Relaxed surfaces of RbBaHgSb (P4/nmm)

Miller indices refer to the conventional cell with roughly a = 6.0 Å, c = 8.6 Å. A slab's termination, or an adsorbate's site, needn't be the most stable one. Unless it was free, the lattice is the bulk crystal's, which may come from another functional.

A (101) slab (6 Ba, 6 Hg, 6 Rb and 6 Sb atoms), relaxed in r2SCAN:
24
Lattice="6.0251 0 0 0 10.5492 0 0 0 30.5729" pbc="T T F"
Hg 1.506 1.001 8.048
Ba 4.519 2.73 9.049
Rb 1.506 7.942 9.108
Sb 1.506 4.161 10.172
Sb 4.519 10.051 10.423
Ba 1.506 0.957 11.641
Rb 4.519 6.267 11.585
Hg 4.519 2.706 12.628
Hg 1.506 8.104 12.945
Ba 4.519 9.843 14.011
Rb 1.506 4.499 14.076
Sb 1.506 0.751 15.195
Sb 4.519 6.583 15.378
Rb 4.519 2.834 16.497
Ba 1.506 8.04 16.562
Hg 4.519 9.779 17.628
Hg 1.506 4.627 17.945
Ba 4.519 6.377 18.932
Rb 1.506 1.067 18.988
Sb 1.506 7.832 20.15
Sb 4.519 3.172 20.401
Ba 1.506 4.603 21.524
Rb 4.519 9.941 21.465
Hg 4.519 6.332 22.525

A (001) slab (4 Ba, 4 Hg, 4 Rb and 4 Sb atoms), relaxed in r2SCAN:
16
Lattice="6.0251 0 0 0 6.0251 0 0 0 33.2186" pbc="T T F"
Rb 4.519 1.506 8.339
Hg 4.519 4.519 10.323
Sb 1.506 1.506 10.434
Ba 1.506 4.519 12.192
Ba 4.519 1.506 12.379
Sb 4.519 4.519 14.164
Hg 1.506 1.506 14.312
Rb 1.506 4.519 16.565
Rb 4.519 1.506 16.654
Hg 4.519 4.519 18.907
Sb 1.506 1.506 19.054
Ba 1.506 4.519 20.84
Ba 4.519 1.506 21.027
Sb 4.519 4.519 22.784
Hg 1.506 1.506 22.896
Rb 1.506 4.519 24.879

A (100) slab (6 Ba, 6 Hg, 6 Rb and 6 Sb atoms), relaxed in r2SCAN:
24
Lattice="6.0251 0 0 0 8.6593 0 0 0 30.9628" pbc="T T F"
Rb 4.519 0.041 7.903
Ba 4.519 4.186 7.864
Hg 1.506 6.125 7.99
Sb 1.506 2.526 8.197
Sb 4.519 6.184 10.73
Hg 4.519 2.319 10.843
Rb 1.506 8.632 10.986
Ba 1.506 4.341 11.126
Ba 4.519 4.34 13.861
Rb 4.519 8.65 13.862
Sb 1.506 2.439 14.149
Hg 1.506 6.351 14.171
Hg 4.519 2.309 16.792
Sb 4.519 6.22 16.814
Rb 1.506 0.009 17.101
Ba 1.506 4.319 17.102
Ba 4.519 4.318 19.837
Rb 4.519 0.027 19.976
Hg 1.506 6.34 20.12
Sb 1.506 2.475 20.232
Sb 4.519 6.134 22.766
Hg 4.519 2.534 22.973
Ba 1.506 4.473 23.099
Rb 1.506 8.618 23.06

A (201) slab (8 Ba, 8 Hg, 8 Rb and 8 Sb atoms), relaxed in r2SCAN with the first 14 atoms held:
32
Lattice="6.0251 0 0 0 18.3367 0 0 0 27.2812" pbc="T T F"
Sb 4.519 9.005 11.599
Hg 1.506 18.042 11.554
Ba 4.519 1.615 12.218
Ba 1.506 10.783 12.218
Sb 1.506 3.393 12.837
Hg 4.519 12.692 12.882
Rb 4.519 5.704 13.641
Rb 1.506 14.872 13.641
Hg 1.506 7.884 14.399
Sb 4.519 17.183 14.445
Ba 1.506 0.625 15.063
Ba 4.519 9.793 15.063
Hg 4.519 2.533 15.727
Sb 1.506 11.571 15.682
Rb 1.506 16.676 7.994
Hg 1.506 9.901 8.738
Sb 4.519 0.727 8.874
Ba 1.506 2.377 9.303
Ba 4.519 11.772 9.371
Hg 4.519 4.32 9.959
Sb 1.506 13.453 9.967
Rb 1.506 6.768 10.791
Rb 4.519 15.818 10.885
Rb 1.506 4.758 16.396
Rb 4.519 13.808 16.49
Sb 4.519 7.123 17.314
Hg 1.506 16.255 17.322
Ba 1.506 8.804 17.911
Ba 4.519 18.199 17.979
Sb 1.506 1.512 18.407
Hg 4.519 10.675 18.543
Rb 4.519 3.9 19.287
